Relaxed point defects in Ge4S9 (Pca21)

Each is one defect in a periodic cell, named by the atoms that it adds and removes. Nearby atoms may have rearranged, and its site needn't be the most stable one. Unless it was free, the lattice is the bulk crystal's, which may come from another functional.

One Ge vacancy (Ge31S72, charge +2), loosely relaxed in r2SCAN+rVV10:
103
Lattice="0 13.3863 0 0 6.6931 -11.7051 -17.0895 0 0" pbc="T T T"
Ge -11.081 11.355 -11.664
Ge -16.498 14.558 -11.666
Ge -10.966 17.926 -11.693
S -15.776 6.991 -11.599
Ge -2.644 9.079 -11.388
S -6.101 11.363 -10.868
S -4.47 14.609 -10.897
S -4.55 8.128 -10.812
S -14.635 8.471 -10.806
S -13.008 12.056 -10.775
S -12.788 18.904 -10.815
S -5.99 18.051 -10.733
S -14.722 15.454 -10.635
S -9.488 11.904 -10.213
S -1.035 14.917 -10.206
S -9.384 18.357 -10.199
S -1.585 9.239 -9.359
S -3.186 12.829 -8.287
S -3.273 9.392 -8.244
S -3.77 6.124 -8.097
S -12.161 7.11 -8.079
S -11.594 10.38 -8.092
S -3.115 16.289 -8.137
S -12.092 13.815 -8.039
S -11.619 17.098 -8.025
S -8.59 8.811 -7.868
S -16.881 11.515 -7.878
S -6.778 14.533 -7.884
S -15.265 5.431 -7.799
S -6.784 7.804 -7.845
S -8.589 15.512 -7.779
S -17.073 17.818 -7.819
S -15.026 12.39 -7.729
Ge -3.635 11.281 -6.798
Ge -11.378 12.139 -6.751
Ge -2.821 14.52 -6.848
Ge -3.866 4.403 -6.674
Ge -11.43 5.502 -6.717
Ge -2.947 7.651 -6.734
Ge -12.36 8.826 -6.68
Ge -12.32 15.511 -6.613
S -5.798 11.06 -6.41
S -0.833 7.622 -6.154
S -14.488 9.067 -6.082
S -9.281 12.288 -6.08
S -5.937 4.188 -5.956
S -9.326 5.688 -6.025
Ge -6.069 8.847 -5.983
S -14.439 15.691 -5.963
Ge -0.676 5.378 -5.902
Ge -9.242 7.923 -5.89
Ge -0.547 12.282 -5.912
Ge -9.204 14.51 -5.853
S -0.802 14.494 -5.934
Ge -6.047 15.334 -5.925
Ge -14.566 4.538 -5.843
Ge -14.492 11.294 -5.836
S -2.287 11.126 -5.067
S -4.206 14.368 -5.132
S -4.193 8.134 -4.993
S -2.515 4.577 -4.917
S -12.746 5.426 -4.932
S -11.05 8.75 -4.885
S -12.609 11.997 -4.907
S -10.972 15.417 -4.846
S -16.193 5.024 -4.38
S -7.643 8.533 -4.447
S -16.106 11.819 -4.379
S -7.574 14.847 -4.385
S -5.548 2.966 -2.372
S -5.049 6.292 -2.408
S -13.287 13.95 -2.367
S -5.477 9.73 -2.268
S -14.049 3.771 -2.201
S -13.594 7.263 -2.195
S -4.83 12.961 -2.236
S -14.268 10.532 -2.065
S -1.86 7.829 -1.97
S -8.652 4.548 -1.948
S -10.472 5.522 -1.945
S -0.055 8.824 -1.898
S -8.474 11.156 -1.931
S -10.296 12.127 -1.937
S -16.899 1.162 -1.498
S -1.711 0.759 -0.999
Ge -5.689 1.218 -1.011
Ge -4.86 4.583 -1.008
Ge -5.725 7.91 -1.02
Ge -13.928 12.396 -0.965
Ge -13.183 2.226 -0.875
Ge -14.24 5.566 -0.895
Ge -4.692 11.244 -0.823
Ge -13.401 8.911 -0.704
S -2.678 4.443 -0.524
S -7.833 7.779 -0.354
S -7.782 0.986 -0.313
S -16.339 5.646 -0.201
S -2.594 10.956 -0.163
S -11.153 2.41 -0.058
Ge -7.935 5.565 -0.068
S -11.266 9.023 -0.121
Ge -2.586 8.721 -0.032
Ge -7.821 12.156 -0.014

One Ge vacancy (Ge31S72, charge -2), relaxed in r2SCAN+rVV10:
103
Lattice="0 13.3863 0 0 6.6931 -11.7051 -17.0895 0 0" pbc="T T T"
Ge -7.829 12.226 -11.656
Ge -2.401 8.872 -11.633
S -11.096 9.024 -11.565
Ge -11.015 11.249 -11.593
S -13.084 18.997 -11.426
Ge -16.369 7.622 -11.329
S -16.3 18.929 -11.157
S -4.23 14.646 -10.894
S -14.44 15.325 -10.884
S -4.314 8.049 -10.801
S -12.895 12.08 -10.779
S -6.073 18.006 -10.765
S -6.001 11.35 -10.724
S -14.662 8.917 -10.487
S -9.54 18.548 -10.376
S -0.798 15.024 -10.331
S -9.418 11.885 -10.142
S -0.917 8.602 -10.038
S -12.243 7.156 -8.206
S -11.742 17.096 -8.222
S -3.613 6.234 -8.146
S -3.143 9.71 -8.054
S -3.697 12.936 -8.069
S -12.21 13.8 -8.067
S -3.118 16.345 -8.098
S -11.652 10.433 -8.015
S -15.332 5.433 -7.899
S -6.773 7.958 -7.867
S -0.074 4.493 -7.775
S -8.608 8.908 -7.816
S -6.774 14.587 -7.807
S -8.608 15.537 -7.809
S -0.028 11.218 -7.723
S -15.28 12.158 -7.667
Ge -11.517 5.496 -6.914
Ge -2.93 7.882 -6.81
Ge -2.939 14.575 -6.766
Ge -3.817 4.553 -6.699
Ge -12.434 8.803 -6.705
Ge -11.533 12.2 -6.667
Ge -12.423 15.561 -6.732
Ge -3.881 11.249 -6.619
S -9.39 5.645 -6.267
S -5.945 4.377 -6.065
S -0.841 7.718 -6.086
S -0.847 14.405 -6.059
S -14.537 8.97 -6.039
S -5.997 11.045 -5.964
S -9.409 12.392 -6.013
S -14.518 15.73 -6.04
Ge -14.643 4.59 -5.925
Ge -0.685 5.491 -5.854
Ge -9.283 7.859 -5.933
Ge -6.098 8.803 -5.893
Ge -9.28 14.616 -5.861
Ge -6.087 15.532 -5.878
Ge -0.713 12.176 -5.803
Ge -14.641 11.194 -5.713
S -12.75 5.399 -5.078
S -4.246 7.938 -5.022
S -4.239 14.695 -4.971
S -2.513 4.63 -4.897
S -11.093 8.66 -4.92
S -11.085 15.542 -4.946
S -2.557 11.343 -4.84
S -12.769 12.042 -4.84
S -16.162 5.116 -4.37
S -7.684 8.247 -4.423
S -7.68 15.086 -4.377
S -16.259 11.728 -4.271
S -14.225 10.326 -2.388
S -4.977 6.23 -2.288
S -13.245 6.951 -2.288
S -5.397 2.977 -2.229
S -5.4 9.677 -2.248
S -4.884 12.944 -2.221
S -13.8 3.496 -2.117
S -10.235 12.331 -2.147
S -1.734 7.985 -2.046
S -16.931 8.928 -2.045
S -8.439 11.321 -2.035
S -10.343 5.405 -1.875
S -1.697 1.129 -1.778
S -8.489 4.489 -1.828
S -16.88 1.897 -1.661
S -13.385 13.418 -1.429
Ge -13.296 8.919 -1.122
Ge -14.088 5.403 -0.958
Ge -5.575 1.207 -0.897
Ge -5.58 7.891 -0.94
Ge -4.694 4.569 -0.829
Ge -4.682 11.235 -0.802
Ge -13.244 2.065 -0.465
S -16.23 5.662 -0.408
S -11.181 9.192 -0.357
Ge -11.097 11.417 -0.265
S -7.684 1.067 -0.225
S -2.585 4.42 -0.208
S -7.677 7.755 -0.212
Ge -16.282 7.906 -0.14
Ge -2.384 8.85 -0.095
S -2.569 11.092 -0.148
Ge -7.858 12.227 -0.056

One Ge vacancy (Ge31S72, charge -4), loosely relaxed in r2SCAN+rVV10:
103
Lattice="0 13.3863 0 0 6.6931 -11.7051 -17.0895 0 0" pbc="T T T"
Ge -11.206 18.347 -11.673
Ge -10.997 11.312 -11.637
Ge -7.798 12.24 -11.629
Ge -16.296 7.662 -11.492
S -16.413 18.985 -11.265
S -4.143 14.588 -10.909
S -4.149 8.028 -10.846
S -12.893 12.103 -10.819
S -6.183 18.011 -10.768
S -14.526 8.904 -10.715
S -5.987 11.279 -10.743
S -14.385 15.18 -10.716
S -13.068 18.765 -10.48
S -0.735 15.181 -10.33
S -9.542 18.778 -10.251
S -0.749 8.804 -10.205
S -9.418 11.871 -10.142
S -12.527 6.686 -8.938
S -3.719 6.185 -8.134
S -3.689 12.868 -8.056
S -3.214 16.298 -8.093
S -11.555 16.853 -8.117
S -3.155 9.655 -8.043
S -11.717 10.296 -8.015
S -12.201 13.688 -7.99
S -15.442 5.282 -7.937
S -6.797 7.998 -7.869
S -8.604 9 -7.762
S -0.191 17.747 -7.775
S -0.053 11.181 -7.704
S -15.284 12.079 -7.728
S -6.784 14.529 -7.747
S -8.627 15.467 -7.719
Ge -11.635 5.531 -7.202
Ge -2.96 7.817 -6.812
Ge -2.969 14.533 -6.767
Ge -3.885 4.506 -6.677
Ge -12.392 8.485 -6.714
Ge -11.496 12.021 -6.677
Ge -3.859 11.192 -6.583
Ge -12.374 15.441 -6.628
S -9.537 5.766 -6.421
S -0.845 7.64 -6.17
S -0.87 14.4 -6.074
S -5.993 4.31 -5.989
Ge -14.682 4.494 -5.968
S -9.385 12.268 -5.979
S -14.494 15.64 -5.981
Ge -0.739 5.421 -5.87
Ge -9.343 7.942 -5.884
Ge -6.099 8.745 -5.866
S -14.511 8.937 -5.886
S -5.96 10.997 -5.886
Ge -14.61 11.133 -5.771
Ge -0.698 12.174 -5.793
Ge -9.286 14.486 -5.781
Ge -6.108 15.458 -5.814
S -12.803 5.434 -5.275
S -4.225 7.903 -4.997
S -4.234 14.631 -4.95
S -2.573 4.608 -4.882
S -11.027 8.883 -4.853
S -12.79 12.036 -4.873
S -2.511 11.301 -4.818
S -11.083 15.364 -4.808
S -16.203 5.022 -4.406
S -7.664 8.145 -4.41
S -16.17 11.874 -4.317
S -7.67 14.956 -4.31
S -5.116 6.187 -2.307
S -13.147 7.125 -2.264
S -5.339 2.92 -2.241
S -13.746 3.698 -2.246
S -5.352 9.623 -2.241
S -4.949 12.909 -2.2
S -1.666 7.956 -2.02
S -16.213 9.326 -2.024
S -8.616 11.51 -1.997
S -1.637 1.205 -1.903
S -10.291 5.543 -1.874
S -14.399 10.433 -1.874
S -11.239 12.915 -1.862
S -13.193 13.651 -1.922
S -16.801 1.931 -1.834
S -8.468 4.571 -1.84
Ge -14.066 5.534 -1.012
Ge -5.547 1.184 -0.856
Ge -4.701 4.554 -0.871
Ge -5.526 7.873 -0.91
Ge -13.203 8.886 -0.862
Ge -4.767 11.2 -0.762
Ge -13.127 2.145 -0.721
S -16.226 5.826 -0.603
S -11.105 9.442 -0.479
S -2.576 4.474 -0.29
Ge -16.268 8.059 -0.166
Ge -2.317 8.831 -0.2
S -11 2.397 -0.071
S -7.612 7.759 -0.102
S -2.676 11.079 -0.052
Ge -7.968 12.256 -0.143
S -7.574 1.124 -0.013
Ge -2.312 2.246 -0.029

One Ge vacancy (Ge31S72, charge +1, atomic moments summing to 0.6 μB), loosely relaxed in r2SCAN+rVV10:
103
Lattice="0 13.3863 0 0 6.6931 -11.7051 -17.0895 0 0" pbc="T T T"
Ge -11.064 11.334 -11.658
Ge -2.58 15.434 -11.681
Ge -16.499 14.567 -11.648
Ge -2.498 8.847 -11.478
S -14.719 8.437 -10.887
S -12.828 18.931 -10.852
S -4.468 8.073 -10.788
S -6.066 11.358 -10.793
S -12.971 12.109 -10.787
S -4.469 14.64 -10.84
S -6.031 18.012 -10.723
S -14.718 15.486 -10.645
S -9.463 11.856 -10.205
S -1.021 14.905 -10.169
S -9.43 18.39 -10.206
S -1.08 8.611 -9.822
S -2.997 9.622 -8.179
S -3.523 12.928 -8.164
S -3.638 6.208 -8.147
S -12.142 7.141 -8.076
S -11.626 10.403 -8.065
S -12.141 13.825 -8.067
S -3.1 16.355 -8.101
S -11.677 17.114 -8.063
S -6.75 7.806 -7.865
S -0.012 4.46 -7.782
S -15.277 5.43 -7.785
S -8.566 8.794 -7.838
S -17.057 11.265 -7.811
S -15.221 12.203 -7.797
S -6.726 14.576 -7.83
S -8.559 15.524 -7.797
Ge -2.855 7.829 -6.848
Ge -2.886 14.572 -6.798
Ge -3.842 4.532 -6.691
Ge -11.451 5.5 -6.736
Ge -3.757 11.235 -6.75
Ge -11.422 12.179 -6.746
Ge -12.342 8.833 -6.643
Ge -12.347 15.524 -6.644
S -5.908 11.026 -6.253
S -0.769 7.671 -6.118
S -9.326 12.335 -6.052
S -0.786 14.44 -6.087
S -5.945 4.334 -6.022
S -9.349 5.643 -6.041
Ge -6.024 8.792 -5.973
S -14.461 9.019 -5.994
S -14.452 15.693 -5.958
Ge -0.691 5.447 -5.871
Ge -9.202 7.874 -5.877
Ge -14.57 11.254 -5.859
Ge -0.66 12.22 -5.893
Ge -9.202 14.563 -5.864
Ge -6.036 15.482 -5.886
Ge -14.591 4.541 -5.831
S -4.141 8.043 -5.054
S -4.181 14.624 -5.007
S -2.522 4.627 -4.903
S -12.759 5.433 -4.945
S -10.997 8.748 -4.874
S -2.462 11.301 -4.947
S -12.706 12.045 -4.941
S -10.993 15.462 -4.882
S -16.205 5.006 -4.358
S -7.577 8.347 -4.43
S -16.169 11.778 -4.389
S -7.603 14.977 -4.38
S -13.259 13.966 -2.404
S -5.536 2.968 -2.276
S -4.924 6.253 -2.317
S -5.45 9.696 -2.254
S -14.01 3.799 -2.209
S -13.599 7.278 -2.21
S -4.864 12.941 -2.221
S -14.282 10.543 -2.095
S -10.309 12.137 -1.96
S -8.603 4.49 -1.926
S -10.423 5.467 -1.941
S -1.874 7.846 -1.921
S -0.068 8.841 -1.868
S -8.495 11.151 -1.922
S -16.902 1.259 -1.674
S -1.738 14.135 -1.457
Ge -5.68 7.882 -0.99
Ge -13.962 12.425 -1.012
Ge -5.662 1.196 -0.938
Ge -13.204 2.218 -0.886
Ge -4.763 4.541 -0.896
Ge -14.224 5.586 -0.897
Ge -4.707 11.228 -0.803
Ge -13.413 8.933 -0.725
S -2.611 4.323 -0.353
S -7.803 7.732 -0.362
S -7.777 0.987 -0.28
S -16.316 5.657 -0.186
S -11.279 9.051 -0.142
S -2.61 10.976 -0.114
S -15.862 0.297 -0.042
S -11.201 2.39 -0.003
Ge -7.89 5.519 -0.047
Ge -10.998 11.262 -0.008
Ge -7.839 12.158 -0.004

One Ge vacancy (Ge31S72, charge -1, atomic moments summing to 0.6 μB), loosely relaxed in r2SCAN+rVV10:
103
Lattice="0 13.3863 0 0 6.6931 -11.7051 -17.0895 0 0" pbc="T T T"
Ge -7.776 12.177 -11.657
Ge -16.388 14.526 -11.679
Ge -10.961 11.34 -11.583
S -11.086 9.126 -11.507
S -12.83 19.333 -11.406
S -4.278 7.924 -10.882
S -12.82 12.248 -10.801
S -4.357 14.677 -10.832
S -6.012 17.986 -10.781
S -14.702 8.854 -10.67
S -5.952 11.297 -10.722
S -14.587 15.321 -10.658
S -9.466 18.499 -10.365
S -0.856 8.138 -10.253
S -0.935 14.892 -10.205
S -9.356 11.886 -10.12
S -11.787 17.161 -8.158
S -3.643 6.224 -8.139
S -12.238 7.206 -8.131
S -3.095 9.666 -8.119
S -3.677 12.927 -8.128
S -3.122 16.355 -8.101
S -11.713 10.485 -7.983
S -12.201 13.842 -8.012
S -6.786 7.907 -7.871
S -0.068 4.503 -7.768
S -15.338 5.476 -7.807
S -8.607 8.884 -7.817
S -0.027 11.185 -7.756
S -6.802 14.577 -7.803
S -8.632 15.533 -7.782
S -15.289 12.145 -7.712
Ge -11.536 5.542 -6.832
Ge -2.927 7.869 -6.819
Ge -2.948 14.561 -6.8
Ge -3.849 4.543 -6.693
Ge -3.863 11.221 -6.707
Ge -12.417 15.601 -6.677
Ge -12.427 8.856 -6.639
Ge -11.545 12.231 -6.615
S -9.414 5.663 -6.184
S -5.972 4.365 -6.059
S -0.838 7.704 -6.092
S -5.986 11.024 -6.076
S -0.853 14.391 -6.101
S -9.428 12.396 -5.953
S -14.512 15.751 -5.971
Ge -14.65 4.599 -5.852
Ge -9.264 7.881 -5.907
Ge -6.085 8.79 -5.92
S -14.51 9.016 -5.892
Ge -0.736 12.166 -5.851
Ge -6.094 15.518 -5.881
Ge -0.722 5.481 -5.844
Ge -9.282 14.623 -5.824
Ge -14.663 11.251 -5.732
S -12.792 5.479 -5.004
S -4.232 7.954 -5.028
S -4.241 14.671 -5.001
S -2.545 4.62 -4.891
S -11.054 8.722 -4.887
S -2.57 11.315 -4.904
S -11.071 15.58 -4.901
S -12.829 12.123 -4.808
S -7.653 8.264 -4.419
S -7.666 15.069 -4.359
S -16.218 5.075 -4.34
S -16.294 11.743 -4.299
S -5.409 9.634 -2.269
S -4.845 12.886 -2.291
S -5.379 2.959 -2.247
S -13.734 3.694 -2.157
S -4.833 6.196 -2.242
S -13.471 7.243 -2.238
S -10.167 12.256 -2.178
S -8.396 11.207 -2.022
S -1.705 14.516 -2.018
S -16.918 1.976 -1.906
S -10.276 5.429 -1.876
S -1.784 7.806 -1.936
S -17.055 8.832 -1.893
S -14.522 10.641 -1.916
S -8.461 4.451 -1.831
S -13.21 13.569 -1.518
Ge -5.556 1.149 -0.973
Ge -5.587 7.851 -0.955
Ge -14.08 5.552 -0.935
Ge -13.479 9.067 -0.862
Ge -4.623 4.496 -0.808
Ge -4.658 11.194 -0.847
Ge -13.169 2.22 -0.562
S -7.667 1.011 -0.305
S -16.202 5.612 -0.269
S -7.694 7.695 -0.284
Ge -11.021 11.475 -0.252
S -2.507 4.266 -0.181
S -11.33 9.275 -0.219
S -2.548 10.994 -0.205
Ge -2.374 2.007 -0.055
S -16.2 12.098 -0.101
Ge -7.799 12.177 -0.073
Ge -16.277 0.88 -0.006
Ge -2.465 8.751 -0.022

One Ge vacancy (Ge31S72, charge -3, atomic moments summing to 0.6 μB), loosely relaxed in r2SCAN+rVV10:
103
Lattice="0 13.3863 0 0 6.6931 -11.7051 -17.0895 0 0" pbc="T T T"
Ge -11.184 18.427 -11.665
Ge -10.969 11.367 -11.618
Ge -7.769 12.213 -11.633
S -4.14 7.893 -10.88
S -4.186 14.568 -10.859
S -14.518 8.941 -10.801
S -12.862 12.183 -10.82
S -6.202 17.977 -10.764
S -5.968 11.243 -10.725
S -14.481 15.199 -10.604
S -13.045 18.847 -10.465
S -0.756 8.414 -10.259
S -0.795 15.168 -10.224
S -9.545 18.849 -10.206
S -9.375 11.873 -10.128
S -12.507 6.756 -8.877
S -3.721 6.152 -8.128
S -3.169 9.613 -8.085
S -3.673 12.847 -8.08
S -3.2 16.279 -8.08
S -11.578 16.88 -8.122
S -11.726 10.32 -8.021
S -12.203 13.704 -7.971
S -15.433 5.308 -7.921
S -6.793 7.969 -7.873
S -8.59 8.985 -7.765
S -0.177 17.757 -7.788
S -0.037 11.146 -7.742
S -15.275 12.058 -7.747
S -6.783 14.508 -7.749
S -8.619 15.457 -7.714
Ge -11.62 5.543 -7.186
Ge -2.969 7.798 -6.821
Ge -2.959 14.501 -6.772
Ge -3.886 4.479 -6.665
Ge -12.373 8.509 -6.715
Ge -11.504 12.03 -6.664
Ge -3.853 11.163 -6.624
Ge -12.365 15.462 -6.618
S -9.523 5.761 -6.412
S -0.85 7.638 -6.194
S -0.857 14.359 -6.091
S -5.989 4.282 -5.978
Ge -14.662 4.517 -5.957
S -9.398 12.272 -5.954
S -14.484 15.671 -5.966
Ge -0.742 5.424 -5.883
Ge -9.33 7.937 -5.883
Ge -6.097 8.727 -5.877
S -14.496 8.923 -5.886
S -5.95 10.977 -5.926
Ge -14.608 11.116 -5.787
Ge -0.697 12.132 -5.832
Ge -9.282 14.489 -5.773
Ge -6.1 15.429 -5.816
S -12.803 5.483 -5.267
S -4.226 7.882 -5.005
S -4.227 14.586 -4.958
S -2.559 4.594 -4.883
S -11.011 8.886 -4.855
S -2.505 11.247 -4.86
S -12.806 12.025 -4.864
S -11.066 15.397 -4.805
S -16.204 5.039 -4.421
S -7.653 8.136 -4.41
S -16.191 11.817 -4.338
S -7.657 14.942 -4.305
S -13.714 3.816 -2.269
S -4.998 6.145 -2.271
S -5.291 2.894 -2.234
S -13.248 7.308 -2.221
S -5.317 9.578 -2.241
S -4.998 12.852 -2.234
S -1.626 1.217 -2.012
S -13.136 13.734 -1.982
S -16.854 2.1 -1.946
S -10.261 5.583 -1.859
S -1.626 7.921 -1.899
S -16.373 9.376 -1.869
S -8.714 11.481 -1.929
S -11.174 12.944 -1.87
S -8.463 4.569 -1.848
S -14.611 10.579 -1.678
Ge -14.057 5.629 -0.998
Ge -5.555 1.14 -0.887
Ge -5.513 7.829 -0.908
Ge -13.068 2.222 -0.802
Ge -4.657 4.5 -0.826
Ge -4.798 11.175 -0.768
Ge -13.314 8.996 -0.716
S -16.229 5.814 -0.565
S -11.193 9.526 -0.475
S -2.53 4.358 -0.199
Ge -2.325 2.118 -0.071
S -10.987 2.451 -0.053
S -7.6 7.731 -0.132
Ge -16.358 8.017 -0.08
Ge -2.362 8.811 -0.099
Ge -7.983 12.257 -0.102
Ge -16.21 1.093 0.001
S -7.574 1.117 -0.034
S -2.711 11.056 -0.034
S -16.26 12.314 -0.04

One S vacancy (Ge32S71, charge -2), relaxed in r2SCAN+rVV10:
103
Lattice="0 13.3863 0 0 6.6931 -11.7051 -17.0895 0 0" pbc="T T T"
Ge -11.078 11.232 -11.688
Ge -7.868 12.191 -11.69
Ge -11.019 17.953 -11.69
Ge -7.838 18.9 -11.672
S -4.292 8 -10.877
S -14.576 8.739 -10.751
S -6.072 11.217 -10.777
S -12.928 11.982 -10.754
S -4.253 14.615 -10.85
S -12.837 18.888 -10.821
S -6.033 18.047 -10.704
S -14.513 15.371 -10.544
S -0.754 15.177 -10.37
S -0.894 8.41 -10.285
S -9.463 11.716 -10.207
S -9.447 18.521 -10.191
S -3.674 6.258 -8.076
S -12.16 7.159 -8.083
S -3.108 9.654 -8.059
S -3.608 12.914 -8.13
S -12.231 13.83 -8.124
S -3.04 16.375 -8.099
S -11.672 17.114 -8.077
S -11.625 10.389 -8.049
S -15.3 5.455 -7.772
S -6.74 7.902 -7.774
S -8.565 8.868 -7.759
S -0.034 11.204 -7.751
S -15.301 12.17 -7.778
S -6.764 14.608 -7.844
S -8.587 15.579 -7.807
S -0.033 4.486 -7.748
Ge -11.472 5.505 -6.759
Ge -11.48 12.214 -6.789
Ge -2.891 14.567 -6.819
Ge -3.814 4.527 -6.677
Ge -2.922 7.875 -6.736
Ge -3.82 11.248 -6.664
Ge -12.4 15.526 -6.689
Ge -12.373 8.837 -6.632
S -9.357 5.667 -6.082
S -0.806 7.704 -6.1
S -9.363 12.375 -6.129
S -0.809 14.393 -6.064
S -5.938 4.343 -6.043
S -14.486 9.018 -5.987
S -5.942 11.062 -6.023
S -14.488 15.719 -5.964
Ge -9.249 14.597 -5.886
Ge -6.062 15.497 -5.896
Ge -14.613 4.569 -5.818
Ge -0.699 5.482 -5.832
Ge -9.237 7.893 -5.838
Ge -6.044 8.824 -5.832
Ge -14.611 11.257 -5.837
Ge -0.694 12.167 -5.822
S -12.755 5.438 -4.956
S -12.741 12.094 -4.968
S -4.205 14.645 -5.028
S -2.528 4.641 -4.865
S -4.184 8.023 -4.919
S -2.516 11.312 -4.864
S -11.062 15.439 -4.905
S -11.044 8.74 -4.848
S -7.648 15.017 -4.397
S -16.198 5.066 -4.328
S -7.644 8.337 -4.348
S -16.19 11.723 -4.33
S -5.405 2.923 -2.281
S -5.19 6.192 -2.274
S -4.958 12.895 -2.259
S -13.506 13.825 -2.252
S -13.943 3.741 -2.211
S -5.507 9.662 -2.173
S -13.37 7.132 -2.079
S -13.888 10.37 -2.115
S -1.767 1.203 -2.002
S -17.019 2.144 -1.987
S -1.831 7.938 -2.025
S -8.565 4.578 -1.922
S -10.404 5.517 -1.901
S -8.494 11.233 -1.893
S -10.323 12.191 -1.921
Ge -5.613 1.168 -0.945
Ge -4.757 4.541 -0.872
Ge -5.601 7.869 -0.859
Ge -14.161 12.17 -0.895
Ge -13.256 2.142 -0.841
Ge -14.27 5.505 -0.835
Ge -4.694 11.222 -0.79
Ge -16.461 8.077 -0.553
Ge -13.269 8.806 -0.561
S -2.61 4.414 -0.309
S -7.707 1.046 -0.212
S -11.129 2.3 -0.2
S -16.314 5.666 -0.186
S -16.274 12.351 -0.203
Ge -2.467 2.183 -0.097
S -7.697 7.719 -0.08
Ge -2.359 8.74 -0.139
S -11.065 9.048 -0.128
S -2.649 11.038 -0.081
Ge -16.378 1.195 -0.039

One S vacancy (Ge32S71, charge -4), loosely relaxed in r2SCAN+rVV10:
103
Lattice="0 13.3863 0 0 6.6931 -11.7051 -17.0895 0 0" pbc="T T T"
Ge -2.429 8.92 -11.691
Ge -11.095 11.212 -11.691
Ge -11.063 17.854 -11.651
Ge -7.862 18.881 -11.69
S -16.373 19.109 -11.669
Ge -16.353 7.862 -11.621
Ge -16.283 14.535 -11.635
S -11.061 15.65 -11.624
S -12.947 18.788 -11.07
S -4.316 14.651 -10.875
S -4.308 8.063 -10.826
S -6.074 11.364 -10.762
S -12.92 12.074 -10.813
S -14.543 8.821 -10.75
S -14.515 15.362 -10.711
S -6.016 18.03 -10.719
S -0.86 8.607 -10.173
S -9.482 11.768 -10.215
S -0.91 14.948 -10.22
S -9.456 18.601 -10.208
S -3.521 6.201 -8.181
S -12.137 13.836 -8.177
S -11.702 17.159 -8.204
S -12.214 7.206 -8.135
S -3.084 9.693 -8.106
S -3.587 12.953 -8.069
S -3.006 16.321 -8.023
S -6.887 7.938 -7.94
S -6.692 14.742 -7.871
S -17.084 4.545 -7.794
S -15.255 5.5 -7.824
S -8.713 8.92 -7.819
S -11.693 10.52 -7.821
S -8.534 15.672 -7.837
S -16.973 11.249 -7.53
S -15.149 12.118 -7.133
Ge -11.499 5.524 -6.88
Ge -2.919 7.876 -6.842
Ge -12.356 15.509 -6.849
Ge -3.764 4.559 -6.688
Ge -3.897 11.225 -6.695
Ge -2.878 14.546 -6.678
Ge -12.473 8.868 -6.628
Ge -11.623 12.356 -6.275
S -9.183 12.421 -6.296
S -9.358 5.654 -6.24
S -6.042 11.041 -6.184
S -0.841 7.745 -6.083
S -14.655 8.741 -6.12
S -14.464 15.741 -6.08
S -5.875 4.444 -6.04
Ge -6.156 8.802 -6.003
Ge -9.216 14.558 -5.965
Ge -14.548 4.565 -5.885
Ge -0.637 5.513 -5.868
Ge -9.34 7.862 -5.911
Ge -6.072 15.59 -5.889
S -0.841 14.323 -5.838
Ge -0.764 12.065 -5.632
Ge -14.709 10.837 -5.246
S -4.309 7.924 -5.112
S -12.696 5.407 -5.015
S -4.249 14.711 -4.954
S -11.037 15.451 -5.022
S -2.468 4.676 -4.886
S -11.106 8.611 -4.835
S -2.706 11.259 -4.838
S -7.677 8.303 -4.462
S -16.139 5.109 -4.385
S -7.677 15.201 -4.427
S -13.032 11.062 -3.981
S -16.52 11.446 -4.001
S -4.979 6.252 -2.299
S -13.467 7.172 -2.262
S -13.478 13.819 -2.347
S -5.417 2.983 -2.238
S -13.955 3.713 -2.233
S -5.397 9.68 -2.245
S -4.858 12.942 -2.228
S -1.721 7.967 -1.993
S -1.769 1.288 -1.91
S -16.994 2.174 -1.872
S -8.561 4.571 -1.937
S -10.41 5.499 -1.919
S -8.448 11.172 -1.894
S -10.321 12.029 -1.93
S -16.967 8.868 -1.841
Ge -14.363 11.83 -1.317
Ge -14.132 5.54 -0.974
Ge -13.199 9.138 -0.962
Ge -5.593 1.2 -0.916
Ge -13.275 2.036 -0.888
Ge -5.643 7.894 -0.944
Ge -4.745 4.585 -0.838
Ge -4.695 11.238 -0.796
S -7.692 1.036 -0.25
S -16.264 5.636 -0.274
S -7.744 7.761 -0.25
S -11.141 2.302 -0.185
S -2.637 4.466 -0.18
S -2.582 11.043 -0.158
Ge -7.918 5.527 -0.007
Ge -2.431 8.799 -0.029
